Relaxed crystal structures

NiTi6N4 (I4/mmm), relaxed in r2SCAN:
{"group": "I4/mmm", "cell": {"a": 2.994, "c": 26.843}, "sites": [["Ni", "2a", 0, 0, 0], ["Ti", "4e", 0, 0, 0.4438], ["Ti", "4e", 0, 0, 0.1328], ["Ti", "4e", 0, 0, 0.2916], ["N", "4e", 0, 0, 0.3683], ["N", "4e", 0, 0, 0.2108]]}
